Relaxed structures from a DFT study of the intrinsic stacking fault on (111) in a random zinc-blende Zn0.833Mg0.167Se alloy

They can include metastable forms and reference structures, such as a clean host or a free molecule. Learned potentials proposed many of the starting structures, and made any amorphous part.

The alloy (Mg12Se72Zn60), relaxed in r2SCAN:
144
Lattice="12.1204 -6.9977 0 0 13.9954 0 2.0201 1.1663 19.8052" pbc="T T T"
Zn 8.081 -2.279 0.442
Zn 2.001 1.132 0.436
Zn 6.071 1.159 0.408
Zn 10.112 1.18 0.42
Mg 4.013 4.646 0.423
Zn 8.109 4.632 0.39
Zn 12.152 4.659 0.396
Zn 1.982 8.182 0.402
Mg 6.056 8.164 0.422
Zn 10.146 8.153 0.387
Zn 4.033 11.692 0.411
Zn 12.087 -2.318 0.455
Se 12.206 4.616 2.85
Se 10.182 8.187 2.836
Se 12.121 -2.311 2.909
Se 8.074 -2.22 2.897
Se 2.03 1.148 2.896
Se 6.038 1.186 2.875
Se 10.101 1.201 2.882
Se 8.014 4.621 2.851
Se 2.005 8.143 2.874
Se 4.046 11.658 2.877
Se 4 4.642 2.968
Se 5.985 8.109 2.976
Zn 12.16 -4.646 3.708
Zn 6.024 -1.122 3.696
Zn 10.124 -1.111 3.708
Zn 4.026 2.315 3.74
Zn 8.06 2.317 3.715
Zn 12.135 2.319 3.706
Zn 2.006 5.837 3.746
Zn 6.026 5.763 3.742
Mg 10.119 5.796 3.714
Zn 3.98 9.339 3.724
Mg 8.097 9.354 3.718
Zn 2.042 12.82 3.713
Se 12.146 -4.651 6.181
Se 5.976 -1.123 6.154
Se 10.201 -1.104 6.166
Se 4.018 2.316 6.204
Se 8.081 2.305 6.191
Se 12.108 2.357 6.178
Se 6.065 5.7 6.19
Se 2.044 5.835 6.207
Se 3.947 9.387 6.185
Se 1.97 12.853 6.181
Se 10.1 5.805 6.271
Se 8.168 9.301 6.257
Mg 8.097 -2.267 7.022
Zn 12.159 -2.328 7.02
Zn 2.011 1.166 7.032
Zn 6.039 1.179 7.013
Zn 10.119 1.191 7.024
Zn 4.03 4.626 7.039
Mg 6.035 8.119 6.989
Zn 10.18 8.138 7.041
Zn 1.969 8.163 7.005
Zn 3.976 11.718 7.001
Zn 8.09 4.616 7.054
Zn 12.124 4.658 7.053
Se 12.116 -2.352 9.489
Se 2.031 1.173 9.502
Se 6.053 1.194 9.479
Se 10.097 1.178 9.496
Se 4.031 4.646 9.51
Se 12.14 4.649 9.518
Se 8.091 4.662 9.513
Se 1.938 8.101 9.459
Se 6.049 8.071 9.533
Se 10.197 8.127 9.487
Se 4.026 11.75 9.46
Se 8.077 -2.228 9.573
Zn 12.153 -4.667 10.33
Zn 6.027 -1.11 10.329
Zn 10.141 -1.14 10.338
Zn 4.042 2.327 10.322
Zn 8.073 2.335 10.287
Zn 12.115 2.319 10.311
Zn 2.003 5.798 10.32
Zn 10.124 5.821 10.313
Mg 3.997 9.338 10.319
Mg 8.106 9.328 10.333
Zn 2.012 12.854 10.336
Zn 6.055 5.77 10.359
Se 8.028 2.357 12.731
Se 12.122 -4.664 12.788
Se 5.97 -1.203 12.782
Se 10.194 -1.203 12.795
Se 4.039 2.316 12.785
Se 12.2 2.301 12.764
Se 2.051 5.811 12.787
Se 6.056 5.828 12.823
Se 10.093 5.927 12.771
Se 2.001 12.829 12.803
Se 4.037 9.335 12.873
Se 8.066 9.342 12.887
Zn 10.109 -3.52 13.638
Zn 4.006 -0.002 13.629
Mg 8.074 -0.027 13.618
Zn 12.181 -0.004 13.61
Zn 2.024 3.476 13.576
Zn 6.044 3.494 13.604
Mg 10.118 3.52 13.605
Zn 4.039 7.002 13.622
Zn 12.123 7.019 13.615
Zn 8.064 7.011 13.651
Zn 2.033 10.508 13.651
Zn 6.043 10.499 13.662
Se 2.004 3.408 16.023
Se 10.024 -3.546 16.096
Se 4.058 -0.005 16.095
Se 12.133 0.086 16.071
Se 6.142 3.445 16.064
Se 8.062 6.979 16.114
Se 12.114 6.984 16.082
Se 4.024 7.062 16.075
Se 2.022 10.537 16.113
Se 6.059 10.529 16.116
Se 8.106 0.002 16.175
Se 10.131 3.509 16.158
Mg 12.102 -2.326 16.92
Zn 2.023 1.118 16.899
Zn 6.075 1.148 16.942
Mg 4.046 4.639 16.897
Zn 8.107 4.649 16.918
Zn 12.133 4.681 16.949
Zn 10.094 8.128 16.909
Zn 2.022 8.218 16.922
Zn 6.047 8.194 16.879
Zn 4.045 11.674 16.925
Zn 8.069 -2.324 16.951
Zn 10.116 1.191 16.957
Se 5.983 8.196 19.332
Se 8.091 -2.248 19.407
Se 2.037 1.141 19.367
Se 6.054 1.186 19.406
Se 10.122 1.19 19.413
Se 3.941 4.61 19.442
Se 8.131 4.632 19.369
Se 12.158 4.663 19.406
Se 10.171 8.121 19.373
Se 2.004 8.163 19.394
Se 4.057 11.671 19.386
Se 12.098 -2.322 19.474

The alloy (Mg12Se72Zn60), relaxed in r2SCAN:
144
Lattice="12.1204 -6.9977 0 0 13.9954 0 -2.0201 1.1663 19.8087" pbc="T T T"
Zn 10.143 -5.841 0.382
Zn 4.036 -2.302 0.427
Zn 8.083 -2.284 0.42
Zn 1.999 1.138 0.436
Zn 6.069 1.155 0.405
Zn 10.109 1.173 0.425
Mg 4.02 4.646 0.429
Zn 8.106 4.632 0.391
Zn 1.982 8.183 0.416
Mg 6.062 8.161 0.387
Zn 0.027 11.657 0.39
Zn -0.039 4.679 0.451
Se 10.175 -5.805 2.831
Se 0.08 11.616 2.842
Se 4.062 -2.334 2.898
Se 8.083 -2.237 2.868
Se 2.029 1.16 2.897
Se 6.04 1.179 2.872
Se 10.095 1.185 2.889
Se 8.01 4.626 2.852
Se -0.011 4.682 2.905
Se 2.012 8.143 2.893
Se 6.013 8.102 2.932
Se 4.022 4.64 2.976
Mg 8.091 -4.64 3.728
Zn 2.036 -1.168 3.696
Zn 6.068 -1.126 3.7
Zn 10.106 -1.133 3.72
Zn 4.035 2.312 3.749
Zn 8.055 2.321 3.704
Zn 0.029 2.35 3.711
Zn 2.007 5.812 3.726
Mg 10.114 5.803 3.71
Zn 0.001 9.321 3.7
Zn 4.03 9.317 3.705
Zn 6.036 5.788 3.762
Se 10.124 -1.165 6.189
Se 6.158 -1.108 6.162
Se -0.022 2.326 6.187
Se 4.042 2.298 6.213
Se 8.065 2.356 6.177
Se 2.011 5.717 6.176
Se 6.063 5.802 6.222
Se 4.113 9.298 6.161
Se -0.083 9.385 6.167
Se 1.938 12.868 6.155
Se 8.111 -4.648 6.279
Se 10.049 5.86 6.266
Mg 4.058 -2.285 7.002
Zn 8.117 -2.309 7.043
Zn 1.991 1.179 7.011
Zn 6.082 1.184 7.032
Zn 10.057 1.164 6.987
Zn -0.013 4.632 7.036
Zn 4.045 4.628 7.022
Mg 1.999 8.129 6.982
Zn 6.107 8.134 7.015
Zn -0.052 11.706 7.016
Zn 10.111 -5.821 7.082
Zn 8.068 4.654 7.067
Se 10.019 1.106 9.447
Se 10.117 -5.821 9.54
Se 8.076 -2.34 9.506
Se 2.008 1.191 9.478
Se 6.056 1.177 9.502
Se -0.01 4.649 9.508
Se 4.048 4.667 9.491
Se 8.087 4.65 9.529
Se 2.014 8.077 9.526
Se 6.138 8.126 9.469
Se -0.01 11.742 9.473
Se 4.039 -2.236 9.558
Zn 8.098 -4.667 10.321
Zn 10.088 -1.191 10.324
Zn 1.993 -1.115 10.328
Zn 6.094 -1.139 10.343
Zn 0.01 2.334 10.338
Zn 4.029 2.341 10.275
Zn 8.075 2.317 10.312
Zn 6.069 5.826 10.314
Zn 10.09 5.849 10.339
Mg -0.042 9.331 10.323
Mg 4.064 9.33 10.345
Zn 2.017 5.773 10.35
Se 3.987 2.364 12.722
Se 6.148 -1.201 12.799
Se 10.131 -1.186 12.79
Se 0.002 2.318 12.796
Se 8.161 2.301 12.766
Se 2.014 5.829 12.817
Se 10.08 5.828 12.808
Se 6.048 5.931 12.771
Se 8.074 9.331 12.784
Se 1.931 12.793 12.782
Se -0.005 9.333 12.876
Se 4.022 9.344 12.895
Zn 10.099 -3.523 13.573
Mg 4.031 -0.018 13.617
Zn 8.139 -0.003 13.611
Zn 2.006 3.498 13.608
Mg 6.078 3.522 13.601
Zn -0.001 7.001 13.626
Zn 8.082 7.019 13.613
Zn 6.067 10.477 13.641
Zn -0.034 13.992 13.632
Zn 10.113 3.509 13.658
Zn 4.019 7.011 13.653
Zn 1.999 10.501 13.665
Se 10.088 -3.591 16.021
Se 0.02 -0.007 16.1
Se 8.095 0.088 16.072
Se 2.104 3.445 16.068
Se 10.105 3.539 16.121
Se 4.021 6.978 16.115
Se 8.078 6.981 16.08
Se -0.016 7.06 16.077
Se 5.983 10.45 16.096
Se 2.017 10.528 16.118
Se 4.066 0.006 16.174
Se 6.092 3.511 16.155
Zn 4.027 -2.32 16.946
Mg 8.065 -2.327 16.911
Zn 2.034 1.147 16.948
Zn 10.104 1.221 16.929
Mg 0.008 4.638 16.901
Zn 4.07 4.649 16.92
Zn 6.058 8.125 16.901
Zn 10.104 8.116 16.901
Zn 2.005 8.193 16.882
Zn 0.008 11.674 16.937
Zn 6.077 1.194 16.955
Zn 8.093 4.68 16.954
Se 1.936 8.194 19.335
Se 4.046 -2.244 19.4
Se 2.01 1.185 19.413
Se 6.08 1.19 19.409
Se 10.085 1.167 19.402
Se -0.098 4.616 19.447
Se 4.092 4.629 19.37
Se 8.114 4.659 19.412
Se 6.137 8.115 19.362
Se 10.117 8.141 19.369
Se 0.019 11.671 19.399
Se 8.06 -2.325 19.462

The alloy (Mg12Se72Zn60), relaxed in r2SCAN:
144
Lattice="12.1204 -6.9977 0 0 13.9954 0 0 -2.3326 19.8058" pbc="T T T"
Zn 10.142 -5.843 0.382
Zn 4.036 -2.3 0.414
Zn 8.079 -2.28 0.423
Zn 1.994 1.129 0.43
Zn 6.074 1.149 0.406
Zn 10.113 1.173 0.421
Zn 8.109 4.628 0.389
Zn 1.981 8.183 0.395
Mg 6.058 8.166 0.41
Zn 0.032 11.654 0.396
Zn 12.08 -2.32 0.462
Mg 4.013 4.646 0.459
Se 10.176 -5.807 2.83
Se 0.089 11.614 2.849
Se 4.056 -2.329 2.882
Se 12.103 -2.313 2.919
Se 8.071 -2.224 2.873
Se 2.019 1.14 2.888
Se 6.047 1.165 2.873
Se 10.102 1.19 2.884
Se 8.018 4.619 2.851
Se 2.004 8.152 2.864
Se 4 4.645 3.014
Se 5.994 8.123 2.962
Mg 8.101 -4.627 3.719
Zn 2.047 -1.181 3.719
Zn 6.046 -1.139 3.726
Zn 10.095 -1.123 3.722
Zn 0.033 2.345 3.71
Zn 4.029 2.283 3.718
Zn 8.061 2.311 3.706
Zn 6.047 5.788 3.744
Mg 10.123 5.8 3.709
Zn 1.979 5.855 3.746
Zn 0.01 9.317 3.704
Zn 3.985 9.343 3.707
Se 1.998 -1.177 6.189
Se 6.064 -1.193 6.198
Se 10.087 -1.138 6.189
Se 4.039 2.195 6.169
Se 0.03 2.331 6.184
Se 8.078 2.307 6.179
Se 12.072 2.362 6.174
Se 6.151 5.791 6.191
Se 1.932 5.895 6.201
Se 3.952 9.377 6.163
Se 8.193 -4.605 6.26
Se 10.128 5.845 6.264
Zn 4.015 -2.311 7.014
Zn 12.074 -2.339 6.996
Zn 2.009 1.129 7.036
Zn 6.077 1.127 7.021
Zn 10.094 1.173 7.028
Mg 4.023 4.615 6.965
Zn 8.142 4.621 7.024
Zn 1.953 8.227 7.009
Mg 6.07 8.209 7.017
Zn 10.161 -5.822 7.07
Zn 8.1 -2.294 7.056
Zn 0.007 11.659 7.051
Se 10.107 -5.848 9.526
Se 12.036 -2.397 9.454
Se 4.034 -2.304 9.48
Se 8.074 -2.313 9.52
Se 2.014 1.149 9.507
Se 6.075 1.17 9.489
Se 10.113 1.159 9.5
Se 4.034 4.575 9.514
Se 8.165 4.623 9.474
Se 2.003 8.251 9.466
Se 0.019 11.666 9.516
Se 6.054 8.258 9.572
Zn 12.116 -4.693 10.335
Zn 8.116 -4.64 10.34
Zn 2.027 -1.168 10.329
Zn 6.048 -1.15 10.286
Zn 10.098 -1.169 10.308
Zn 4.041 2.276 10.347
Zn 8.099 2.323 10.312
Zn 12.106 2.354 10.338
Mg 1.979 5.834 10.311
Mg 6.084 5.824 10.342
Zn 10.129 5.818 10.325
Zn 4.007 9.384 10.327
Se 6.004 -1.134 12.731
Se 8.17 -4.701 12.798
Se 2.02 -1.181 12.79
Se 10.182 -1.193 12.762
Se 0.035 2.313 12.797
Se 4.037 2.331 12.814
Se 12.099 2.33 12.804
Se 8.071 2.427 12.769
Se 10.099 5.828 12.787
Se 3.949 9.293 12.781
Se 2.018 5.834 12.868
Se 6.045 5.841 12.893
Mg 6.051 -3.52 13.614
Zn 10.159 -3.5 13.605
Zn 0.001 -0.025 13.577
Zn 4.022 0.001 13.608
Mg 8.098 0.022 13.606
Zn 2.024 3.505 13.625
Zn 10.102 3.517 13.615
Zn 8.09 6.976 13.639
Zn 1.984 10.494 13.627
Zn 6.043 3.509 13.653
Zn 0.016 7.007 13.652
Zn 4.021 7 13.662
Se 12.108 -7.086 16.025
Se 10.113 -3.409 16.067
Se 4.12 -0.048 16.069
Se 6.042 3.479 16.116
Se 10.094 3.484 16.081
Se 2.006 3.564 16.077
Se 0.004 7.038 16.115
Se 4.038 7.028 16.116
Se 8.004 6.951 16.095
Se 2.038 10.493 16.093
Se 6.085 -3.492 16.17
Se 8.108 0.015 16.16
Mg 10.083 -5.822 16.914
Zn 4.054 -2.349 16.94
Mg 2.026 1.144 16.909
Zn 6.085 1.152 16.928
Zn 8.075 4.629 16.907
Zn 0.002 4.719 16.922
Zn 4.029 4.694 16.885
Zn 2.027 8.178 16.926
Zn 6.047 8.176 16.943
Zn 0.002 11.616 16.897
Zn 8.096 -2.304 16.95
Zn 10.114 1.181 16.951
Se 3.962 4.689 19.338
Se 6.067 -5.746 19.398
Se 4.031 -2.312 19.404
Se 8.104 -2.309 19.403
Se 12.104 -2.338 19.394
Se 6.105 1.13 19.381
Se 10.138 1.159 19.409
Se 8.15 4.616 19.37
Se 2.039 8.174 19.387
Se 0.012 11.635 19.363
Se 10.078 -5.823 19.467
Se 1.923 1.115 19.457

The alloy (Mg12Se72Zn60), relaxed in r2SCAN:
144
Lattice="12.1204 -6.9977 0 0 13.9954 0 -2.0201 1.1663 19.8092" pbc="T T T"
Zn 10.147 -5.844 0.372
Zn 4.035 -2.298 0.408
Zn 8.076 -2.282 0.43
Zn 2.002 1.137 0.442
Zn 6.069 1.162 0.4
Zn 10.111 1.171 0.428
Mg 4.02 4.649 0.446
Zn 8.112 4.631 0.382
Zn -0.046 4.676 0.45
Zn 1.979 8.181 0.395
Mg 6.058 8.165 0.397
Zn 0.034 11.652 0.407
Se 10.183 -5.81 2.819
Se 8.02 4.623 2.842
Se 4.054 -2.327 2.874
Se 8.061 -2.234 2.883
Se 2.034 1.159 2.904
Se 6.034 1.194 2.866
Se 10.098 1.183 2.894
Se -0.027 4.682 2.903
Se 2.001 8.143 2.864
Se 5.993 8.116 2.947
Se 0.095 11.607 2.863
Se 4.014 4.658 2.997
Mg 8.1 -4.651 3.708
Zn 2.052 -1.167 3.711
Zn 6.037 -1.11 3.691
Zn 10.091 -1.134 3.722
Zn 8.058 2.317 3.696
Zn 0.032 2.35 3.704
Zn 1.982 5.831 3.715
Zn 6.054 5.792 3.747
Mg 10.123 5.8 3.696
Zn 0.01 9.304 3.713
Zn 3.99 9.337 3.686
Zn 4.033 2.323 3.751
Se 6.052 -1.06 6.148
Se 3.965 9.371 6.137
Se 10.07 -1.181 6.187
Se 2.021 -1.135 6.174
Se 0.001 2.319 6.174
Se 4.038 2.345 6.213
Se 8.088 2.332 6.164
Se 1.923 5.785 6.161
Se 6.153 5.787 6.195
Se 10.135 5.821 6.248
Se -0.026 9.312 6.184
Se 8.161 9.281 6.249
Mg 6.072 -3.462 7.005
Zn 10.138 -3.502 7.041
Zn 0.014 0.01 7.031
Zn 4.03 0.024 7.028
Zn 8.083 0.023 7.004
Zn 1.996 3.481 7.001
Zn 6.083 3.475 7.024
Zn 10.086 3.494 7.007
Zn -0.045 6.974 7.008
Mg 4.023 6.961 6.992
Zn 1.97 10.535 6.965
Zn 8.132 6.966 7.067
Se 2.015 10.575 9.418
Se 6.141 -3.456 9.548
Se 10.122 -3.51 9.508
Se -0.014 0.013 9.496
Se 4.056 -0.007 9.501
Se 8.103 0.007 9.476
Se 2.008 3.471 9.47
Se 6.06 3.488 9.496
Se 10.018 3.55 9.46
Se 0.001 6.913 9.471
Se 4.025 6.911 9.541
Se 8.069 7.007 9.523
Zn 8.117 -4.665 10.343
Zn 10.096 -1.188 10.323
Zn 2.004 -1.136 10.301
Zn 6.102 -1.138 10.337
Zn 0.009 2.326 10.329
Zn 4.028 2.332 10.274
Zn 8.075 2.325 10.303
Zn 2.004 5.769 10.345
Zn 6.068 5.814 10.336
Zn 10.085 5.852 10.328
Mg -0.027 9.335 10.303
Mg 4.045 9.335 10.343
Se 3.983 2.374 12.724
Se 6.145 -1.199 12.796
Se 10.125 -1.19 12.795
Se 0.001 2.317 12.793
Se 8.165 2.299 12.761
Se 2.005 5.836 12.815
Se 10.089 5.827 12.802
Se 6.06 5.932 12.792
Se 8.087 9.325 12.805
Se 1.939 12.782 12.764
Se 0.005 9.327 12.864
Se 4.014 9.345 12.894
Zn 10.106 -3.523 13.59
Mg 4.028 -0.014 13.605
Zn 8.134 -0.003 13.613
Zn 2 3.504 13.609
Mg 6.082 3.518 13.6
Zn 10.121 3.505 13.646
Zn -0.01 7 13.629
Zn 4.018 7.008 13.649
Zn 8.098 7.013 13.631
Zn 6.068 10.476 13.633
Zn -0.023 13.989 13.622
Zn 1.997 10.5 13.672
Se 10.091 -3.589 16.036
Se 0.023 -0.006 16.09
Se 8.09 0.088 16.072
Se 2.102 3.451 16.067
Se 10.105 3.538 16.11
Se 4.02 6.98 16.112
Se 8.082 6.981 16.094
Se -0.018 7.062 16.08
Se 5.981 10.45 16.09
Se 2.015 10.529 16.121
Se 4.064 0.008 16.166
Se 6.092 3.511 16.157
Zn 4.028 -2.318 16.942
Mg 8.06 -2.326 16.912
Zn 2.035 1.151 16.94
Zn 10.1 1.221 16.924
Mg 0.01 4.644 16.913
Zn 4.069 4.653 16.919
Zn 6.056 8.128 16.902
Zn 10.112 8.114 16.906
Zn 2.006 8.192 16.882
Zn 0.003 11.676 16.93
Zn 6.073 1.194 16.957
Zn 8.097 4.675 16.956
Se 1.94 8.191 19.334
Se 4.046 -2.245 19.397
Se 2.011 1.19 19.405
Se 6.079 1.19 19.413
Se 10.08 1.163 19.395
Se 4.089 4.636 19.37
Se 8.122 4.656 19.415
Se 6.134 8.117 19.364
Se 10.124 8.135 19.374
Se 0.018 11.672 19.39
Se 8.052 -2.324 19.464
Se -0.095 4.617 19.46

The alloy (Mg12Se72Zn60), relaxed in r2SCAN:
144
Lattice="12.1204 -6.9977 0 0 13.9954 0 0 -2.3326 19.8078" pbc="T T T"
Zn 10.141 -5.842 0.378
Zn 4.035 -2.294 0.404
Zn 8.075 -2.28 0.428
Zn 1.999 1.134 0.441
Zn 6.071 1.161 0.402
Zn 10.112 1.173 0.425
Zn 8.109 4.631 0.385
Zn 1.979 8.18 0.397
Mg 6.057 8.167 0.402
Zn 0.035 11.655 0.4
Zn 12.074 -2.32 0.455
Mg 4.017 4.651 0.45
Se 10.175 -5.813 2.826
Se 8.019 4.621 2.846
Se 4.056 -2.322 2.869
Se 12.096 -2.319 2.91
Se 8.062 -2.234 2.88
Se 2.03 1.15 2.902
Se 6.041 1.189 2.868
Se 10.104 1.182 2.89
Se 2.004 8.137 2.866
Se 0.096 11.609 2.854
Se 4.012 4.659 3.002
Se 5.99 8.114 2.953
Mg 8.093 -4.647 3.713
Zn 2.051 -1.176 3.718
Zn 6.04 -1.115 3.699
Zn 10.091 -1.134 3.72
Zn 0.03 2.344 3.702
Zn 4.031 2.318 3.731
Zn 8.066 2.314 3.697
Zn 1.979 5.828 3.734
Mg 10.126 5.794 3.699
Zn 0.016 9.31 3.701
Zn 3.987 9.346 3.678
Zn 6.054 5.789 3.755
Se 3.96 9.394 6.126
Se 12.118 -4.689 6.172
Se 2.018 -1.154 6.183
Se 10.068 -1.178 6.183
Se 6.054 -1.071 6.159
Se 4.034 2.336 6.186
Se 8.103 2.329 6.166
Se 12.104 2.332 6.167
Se 1.916 5.783 6.186
Se 6.155 5.782 6.206
Se 8.15 -4.701 6.255
Se 10.144 5.807 6.251
Mg 6.057 -3.469 7.046
Zn 10.141 -3.5 7.032
Zn 0.019 0.002 7.038
Zn 4.023 0.022 7.009
Zn 8.082 0.023 7.011
Zn 12.059 0.012 6.992
Zn 6.079 3.449 6.999
Zn 1.999 3.457 7
Zn 10.105 3.481 7.029
Mg 4.024 6.994 6.966
Zn 8.15 6.972 7.049
Zn 1.971 10.52 7.009
Se 12.037 0.065 9.449
Se 10.14 -3.486 9.497
Se 0.019 -0.01 9.503
Se 4.028 -0.033 9.475
Se 8.076 -0.007 9.486
Se 2.027 3.413 9.465
Se 6.048 3.404 9.459
Se 10.087 3.505 9.492
Se 8.169 7.034 9.498
Se 4.041 7.079 9.503
Se 1.995 10.506 9.483
Se 6.074 -3.502 9.604
Zn 8.142 -4.653 10.34
Zn 2.023 -1.178 10.323
Zn 10.097 -1.159 10.301
Zn 6.052 -1.149 10.305
Zn 0.009 2.307 10.329
Zn 4.036 2.273 10.322
Zn 8.083 2.322 10.305
Zn 12.097 2.361 10.329
Mg 1.982 5.833 10.311
Mg 6.085 5.816 10.326
Zn 10.132 5.825 10.321
Zn 4.004 9.372 10.353
Se 6.006 -1.109 12.75
Se 8.175 -4.712 12.799
Se 2.021 -1.18 12.789
Se 10.182 -1.197 12.759
Se 0.032 2.308 12.798
Se 4.032 2.344 12.797
Se 12.103 2.33 12.801
Se 8.075 2.442 12.766
Se 10.106 5.826 12.787
Se 3.947 9.291 12.803
Se 2.017 5.828 12.871
Se 6.041 5.843 12.882
Mg 6.057 -3.51 13.597
Zn 10.158 -3.502 13.611
Zn 0.003 -0.027 13.583
Zn 4.015 0.018 13.609
Mg 8.109 0.037 13.603
Zn 2.017 3.5 13.628
Zn 6.041 3.512 13.647
Zn 10.11 3.517 13.62
Zn 0.015 7.006 13.65
Zn 8.092 6.966 13.637
Zn 1.983 10.499 13.637
Zn 4.018 6.994 13.666
Se 12.107 -7.088 16.031
Se 10.111 -3.41 16.07
Se 4.117 -0.044 16.068
Se 6.04 3.479 16.109
Se 10.097 3.482 16.085
Se 2.004 3.56 16.079
Se 8.002 6.948 16.092
Se 0.004 7.037 16.113
Se 4.037 7.025 16.118
Se 2.037 10.493 16.1
Se 6.086 -3.491 16.161
Se 8.112 0.016 16.159
Mg 10.079 -5.824 16.912
Zn 4.056 -2.346 16.935
Mg 2.024 1.143 16.916
Zn 6.087 1.153 16.92
Zn 8.074 4.626 16.904
Zn 0.002 4.719 16.922
Zn 4.027 4.692 16.883
Zn 2.026 8.175 16.928
Zn 6.047 8.179 16.938
Zn 0.003 11.615 16.906
Zn 8.093 -2.304 16.953
Zn 10.116 1.179 16.956
Se 3.96 4.693 19.334
Se 6.065 -5.743 19.394
Se 4.032 -2.305 19.4
Se 8.1 -2.308 19.409
Se 12.102 -2.337 19.394
Se 6.107 1.138 19.372
Se 10.14 1.16 19.414
Se 8.15 4.619 19.366
Se 2.039 8.172 19.388
Se 0.016 11.637 19.373
Se 10.072 -5.822 19.465
Se 1.923 1.118 19.463

The alloy (Mg12Se72Zn60), relaxed in r2SCAN:
144
Lattice="12.1204 -6.9977 0 0 13.9954 0 2.0201 1.1663 19.8073" pbc="T T T"
Zn 8.077 -2.283 0.436
Zn 2.001 1.134 0.439
Zn 6.069 1.164 0.401
Zn 10.109 1.173 0.426
Mg 4.015 4.649 0.441
Zn 8.109 4.631 0.385
Zn 12.154 4.654 0.403
Zn 1.977 8.179 0.393
Mg 6.057 8.166 0.403
Zn 10.143 8.151 0.381
Zn 4.034 11.696 0.41
Zn 12.073 -2.321 0.453
Se 8.021 4.624 2.845
Se 10.183 8.183 2.829
Se 12.094 -2.316 2.907
Se 8.065 -2.236 2.889
Se 2.036 1.154 2.9
Se 6.04 1.199 2.867
Se 10.098 1.187 2.891
Se 12.218 4.61 2.859
Se 2.002 8.14 2.863
Se 4.058 11.668 2.876
Se 4.01 4.659 2.991
Se 5.994 8.122 2.953
Zn 12.159 -4.65 3.699
Zn 6.041 -1.105 3.688
Zn 10.094 -1.127 3.723
Zn 4.032 2.324 3.741
Zn 8.063 2.32 3.707
Zn 12.132 2.308 3.705
Zn 1.981 5.83 3.724
Zn 6.049 5.792 3.736
Mg 10.128 5.794 3.704
Zn 3.985 9.336 3.69
Mg 8.102 9.343 3.725
Zn 2.054 12.824 3.711
Se 6.052 -1.051 6.144
Se 3.948 9.368 6.141
Se 12.134 -4.684 6.167
Se 10.075 -1.165 6.187
Se 4.034 2.345 6.2
Se 8.095 2.335 6.179
Se 12.096 2.318 6.172
Se 1.921 5.784 6.172
Se 6.141 5.782 6.181
Se 2.021 12.852 6.174
Se 10.143 5.804 6.258
Se 8.163 9.277 6.271
Zn 10.161 -3.49 7.015
Zn 4.024 0.028 7.017
Zn 8.082 0.024 7.018
Zn 12.081 -0.003 7.014
Zn 2.002 3.478 7.015
Zn 6.075 3.472 7.009
Zn 10.105 3.478 7.037
Mg 4.023 6.96 7.002
Zn 12.14 7.005 7.032
Zn 1.955 10.532 6.983
Mg 6.056 10.54 6.984
Zn 8.127 6.937 7.052
Se 1.933 10.56 9.444
Se 10.201 -3.45 9.469
Se 4.019 0.008 9.486
Se 8.094 -0.006 9.494
Se 12.146 0.012 9.482
Se 2.033 3.486 9.488
Se 6.049 3.464 9.477
Se 10.095 3.484 9.503
Se 8.065 6.902 9.501
Se 12.115 7.018 9.495
Se 6.05 10.578 9.517
Se 4.045 6.915 9.554
Zn 12.153 -4.661 10.326
Zn 6.043 -1.115 10.326
Zn 10.143 -1.145 10.312
Zn 4.039 2.322 10.316
Zn 8.067 2.327 10.283
Zn 12.117 2.332 10.302
Zn 2.007 5.797 10.339
Zn 10.114 5.822 10.308
Mg 3.993 9.343 10.345
Mg 8.115 9.331 10.313
Zn 1.998 12.856 10.327
Zn 6.06 5.76 10.361
Se 8.024 2.372 12.731
Se 12.121 -4.669 12.789
Se 5.978 -1.199 12.784
Se 10.183 -1.209 12.776
Se 4.037 2.32 12.784
Se 12.207 2.298 12.76
Se 2.04 5.803 12.806
Se 6.057 5.834 12.827
Se 10.101 5.935 12.77
Se 2.005 12.827 12.8
Se 4.038 9.331 12.895
Se 8.064 9.342 12.873
Zn 10.106 -3.523 13.631
Zn 4.01 0.001 13.627
Mg 8.077 -0.015 13.609
Zn 12.165 -0.007 13.608
Zn 2.02 3.469 13.588
Zn 6.04 3.5 13.61
Mg 10.124 3.525 13.593
Zn 4.032 6.995 13.631
Zn 8.069 7.013 13.649
Zn 12.133 7.016 13.622
Zn 2.033 10.509 13.658
Zn 6.047 10.502 13.661
Se 2.008 3.405 16.034
Se 10.023 -3.545 16.087
Se 4.06 -0.005 16.094
Se 12.127 0.088 16.068
Se 6.141 3.449 16.068
Se 8.064 6.982 16.111
Se 12.119 6.982 16.086
Se 4.023 7.058 16.082
Se 2.022 10.537 16.119
Se 6.061 10.529 16.115
Se 8.108 0.007 16.168
Se 10.132 3.512 16.152
Zn 8.07 -2.319 16.943
Mg 12.1 -2.326 16.913
Zn 2.027 1.115 16.907
Zn 6.076 1.149 16.94
Mg 4.047 4.64 16.911
Zn 8.109 4.653 16.915
Zn 10.097 8.129 16.904
Zn 2.018 8.216 16.921
Zn 6.048 8.193 16.879
Zn 4.048 11.674 16.926
Zn 10.114 1.196 16.957
Zn 12.133 4.679 16.955
Se 5.98 8.193 19.331
Se 8.087 -2.245 19.398
Se 2.038 1.137 19.374
Se 6.052 1.189 19.404
Se 10.118 1.189 19.413
Se 8.128 4.637 19.367
Se 12.158 4.658 19.414
Se 10.171 8.118 19.366
Se 1.998 8.159 19.393
Se 4.058 11.671 19.388
Se 12.091 -2.326 19.466
Se 3.94 4.615 19.458
